Relaxed structures: Nb4WSi3

Films of Nb4WSi3 with (101) faces were cut to different thicknesses. Each has the bulk's composition, and bare surfaces. Indices refer to the conventional cell of the ordered crystal (I4/mcm). The in-plane lattice was held at the bulk's, and all atoms relaxed.

Nb4WSi3 (I4/mcm), relaxed in PBEsol:
{"group": "I4/mcm", "cell": {"a": 9.891, "c": 5.033}, "sites": [["Nb", "16k", 0.0776, 0.2212, 0], ["Si", "4a", 0, 0, 0.25], ["Si", "8h", 0.1623, 0.3377, 0.5], ["W", "4b", 0, 0.5, 0.25]]}

The (101) surface of Nb4WSi3 (I4/mcm), 4.5 Å film, relaxed in r2SCAN:
16
Lattice="7.474 0.0007 0 -0.8558 7.4248 0 0 0 16.789" pbc="T T F"
Nb 1.031 2.106 7
Si -0.442 7.048 6.957
Si 3.378 5.803 7.072
Nb 5.459 0.761 7.153
W 3.684 3.25 7.335
Si 6.236 3.258 7.403
Nb 1.03 4.847 7.621
Nb 2.793 0.359 8.253
Nb 5.538 5.54 8.536
Nb 7.301 1.051 9.168
Si 2.095 2.641 9.386
W 4.648 2.649 9.455
Nb 2.872 5.138 9.636
Si 4.953 0.096 9.717
Nb -0.173 3.792 9.789
Si 0.443 6.275 9.832

The (101) surface of Nb4WSi3 (I4/mcm), 4.5 Å film, relaxed in PBEsol:
16
Lattice="7.4327 0 0 -0.8519 7.3837 0 0 0 16.789" pbc="T T F"
Nb 1.022 2.101 7.022
Si -0.438 6.995 6.975
Si 3.372 5.786 7.086
Nb 5.438 0.763 7.163
W 3.649 3.235 7.342
Si 6.199 3.258 7.386
Nb 1.027 4.822 7.62
Nb 2.775 0.364 8.237
Nb 5.509 5.502 8.552
Nb 7.257 1.044 9.169
Si 2.086 2.607 9.403
W 4.635 2.631 9.447
Nb 2.846 5.102 9.626
Si 4.913 0.079 9.703
Nb -0.17 3.764 9.767
Si 0.438 6.254 9.814

The (101) surface of Nb4WSi3 (I4/mcm), 6.7 Å film, relaxed in r2SCAN:
24
Lattice="7.474 0.0007 0 -0.8558 7.4248 0 0 0 19.0317" pbc="T T F"
Nb 1.11 2.059 6.727
Si 3.4 5.788 7.099
Si -0.385 6.973 7.095
Nb 5.547 0.758 7.221
W 3.566 3.272 7.28
Si 6.327 3.184 7.59
Nb 1.038 4.727 7.583
Nb 2.837 0.409 8.061
Nb 5.556 5.439 8.623
Si 2.034 2.695 9.224
Nb -0.097 1.115 9.27
W 4.625 2.603 9.516
Si 0.443 6.296 9.516
Si 5.013 0.039 9.808
Nb 2.833 5.166 9.762
Nb -0.139 3.852 10.409
Nb 2.65 0.575 10.971
Si 5.008 4.36 11.441
Nb 6.29 6.707 11.449
W 5.412 1.628 11.752
Nb 2.687 3.307 11.811
Si 0.456 1.751 11.932
Si 1.211 5.551 11.937
Nb 3.632 6.473 12.304

The (101) surface of Nb4WSi3 (I4/mcm), 6.7 Å film, relaxed in PBEsol:
24
Lattice="7.4327 0 0 -0.8519 7.3837 0 0 0 19.0317" pbc="T T F"
Nb 1.105 2.053 6.739
Si 3.381 5.767 7.114
Si -0.392 6.932 7.102
Nb 5.511 0.756 7.237
W 3.546 3.256 7.294
Si 6.297 3.169 7.61
Nb 1.031 4.698 7.587
Nb 2.814 0.412 8.067
Nb 5.522 5.41 8.635
Si 2.012 2.678 9.229
Nb -0.1 1.11 9.272
W 4.599 2.588 9.516
Si 0.439 6.26 9.516
Si 4.986 0.028 9.802
Nb 2.818 5.134 9.76
Nb -0.135 3.828 10.397
Nb 2.643 0.565 10.965
Si 4.982 4.341 11.422
Nb 6.253 6.669 11.445
W 5.384 1.618 11.737
Nb 2.675 3.283 11.795
Si 0.465 1.742 11.917
Si 1.203 5.511 11.93
Nb 3.617 6.439 12.292

The (101) surface of Nb4WSi3 (I4/mcm), 9.0 Å film, relaxed in r2SCAN:
32
Lattice="7.474 0.0007 0 -0.8558 7.4248 0 0 0 21.2744" pbc="T T F"
Nb 1.061 2.082 6.81
Si 3.424 5.801 7.032
Si -0.387 7.009 7.081
Nb 5.557 0.767 7.265
W 3.574 3.275 7.271
Si 6.305 3.24 7.55
Nb 1.08 4.781 7.568
Nb 2.866 0.381 8.072
Nb 5.538 5.501 8.614
Si 2.07 2.67 9.232
Nb -0.072 1.11 9.337
W 4.62 2.583 9.462
Si 0.441 6.314 9.519
Nb 2.868 5.182 9.702
Si 5.049 0.044 9.921
Nb -0.117 3.836 10.223
Nb 2.687 0.535 11.052
Si 4.996 4.328 11.354
Nb 6.32 6.615 11.572
W 5.424 1.789 11.813
Si 1.273 5.482 11.756
Nb 2.643 3.262 11.938
Si 0.5 1.702 12.042
Nb 3.651 6.296 12.66
Nb -0.296 3.99 13.203
Si 3.739 1.132 13.724
Nb 0.635 7.015 13.707
W 6.47 1.097 14.003
Nb 4.488 3.605 14.009
Si 2.102 4.787 14.193
Si 5.765 5.996 14.242
Nb 1.509 2.289 14.464

The (101) surface of Nb4WSi3 (I4/mcm), 9.0 Å film, relaxed in PBEsol:
32
Lattice="7.4327 0 0 -0.8519 7.3837 0 0 0 21.2744" pbc="T T F"
Nb 1.065 2.07 6.812
Si 3.404 5.775 7.056
Si -0.393 6.963 7.094
Nb 5.522 0.758 7.283
W 3.545 3.254 7.287
Si 6.281 3.217 7.581
Nb 1.07 4.744 7.578
Nb 2.842 0.385 8.08
Nb 5.507 5.468 8.631
Si 2.046 2.654 9.245
Nb -0.077 1.107 9.343
W 4.595 2.569 9.469
Si 0.436 6.277 9.52
Nb 2.852 5.15 9.707
Si 5.022 0.033 9.924
Nb -0.119 3.811 10.235
Nb 2.675 0.536 11.039
Si 4.966 4.314 11.351
Nb 6.284 6.58 11.567
W 5.393 1.778 11.805
Si 1.267 5.454 11.754
Nb 2.632 3.24 11.932
Si 0.509 1.693 12.03
Nb 3.629 6.262 12.643
Nb -0.287 3.962 13.194
Si 3.707 1.13 13.693
Nb 0.634 6.986 13.696
W 6.443 1.093 13.987
Nb 4.466 3.588 13.991
Si 2.097 4.768 14.18
Si 5.732 5.956 14.219
Nb 1.491 2.277 14.462

The (101) surface of Nb4WSi3 (I4/mcm), 11.2 Å film, relaxed in r2SCAN:
40
Lattice="7.474 0.0007 0 -0.8558 7.4248 0 0 0 23.517" pbc="T T F"
Nb 1.08 2.063 6.765
Si 3.425 5.795 7.031
Si -0.386 6.987 7.099
Nb 5.564 0.748 7.264
W 3.552 3.267 7.25
Si 6.334 3.21 7.579
Nb 1.077 4.762 7.564
Nb 2.862 0.379 8.061
Nb 5.536 5.469 8.622
Si 2.054 2.662 9.204
Nb -0.081 1.101 9.343
W 4.62 2.578 9.444
Si 0.42 6.302 9.517
Nb 2.843 5.158 9.696
Si 5.041 0.032 9.897
Nb -0.104 3.812 10.261
Nb 2.676 0.556 10.997
Si 5.004 4.32 11.364
Nb 6.331 6.591 11.617
W 5.451 1.805 11.759
Si 1.265 5.493 11.759
Nb 2.631 3.227 11.9
Si 0.527 1.649 12.153
Nb 3.672 6.331 12.52
Nb -0.249 3.941 13.256
Si 3.737 1.195 13.62
Nb 0.75 7.023 13.821
Si 2.165 4.747 14
W 6.315 1.068 14.073
Nb 4.53 3.654 14.174
Si 5.836 5.954 14.313
Nb 1.607 2.309 14.895
Nb 3.475 6.494 15.456
Si 6.745 2.843 15.938
Nb 0.56 5.222 15.953
W 7.121 0.086 16.267
Nb 4.388 1.796 16.253
Si 2.938 4.024 16.418
Si 2.173 0.249 16.487
Nb 5.352 4.917 16.752

The (101) surface of Nb4WSi3 (I4/mcm), 11.2 Å film, relaxed in PBEsol:
40
Lattice="7.4327 0 0 -0.8519 7.3837 0 0 0 23.517" pbc="T T F"
Nb 1.079 2.057 6.78
Si 3.408 5.772 7.059
Si -0.394 6.947 7.114
Nb 5.528 0.746 7.287
W 3.531 3.249 7.272
Si 6.307 3.193 7.611
Nb 1.069 4.732 7.576
Nb 2.838 0.383 8.075
Nb 5.505 5.44 8.647
Si 2.033 2.647 9.22
Nb -0.085 1.097 9.356
W 4.594 2.564 9.456
Si 0.416 6.266 9.523
Nb 2.828 5.126 9.704
Si 5.011 0.023 9.904
Nb -0.106 3.786 10.273
Nb 2.664 0.554 10.997
Si 4.975 4.305 11.368
Nb 6.294 6.559 11.618
W 5.42 1.794 11.759
Si 1.258 5.464 11.759
Nb 2.621 3.208 11.899
Si 0.533 1.64 12.149
Nb 3.653 6.297 12.52
Nb -0.252 3.916 13.244
Si 3.708 1.185 13.613
Nb 0.743 6.985 13.813
Si 2.151 4.719 13.994
W 6.28 1.062 14.061
Nb 4.507 3.629 14.162
Si 5.804 5.91 14.297
Nb 1.6 2.296 14.87
Nb 3.463 6.451 15.442
Si 6.709 2.835 15.906
Nb 0.553 5.192 15.941
W 7.082 0.084 16.245
Nb 4.367 1.781 16.23
Si 2.921 3.992 16.403
Si 2.17 0.251 16.458
Nb 5.327 4.895 16.737
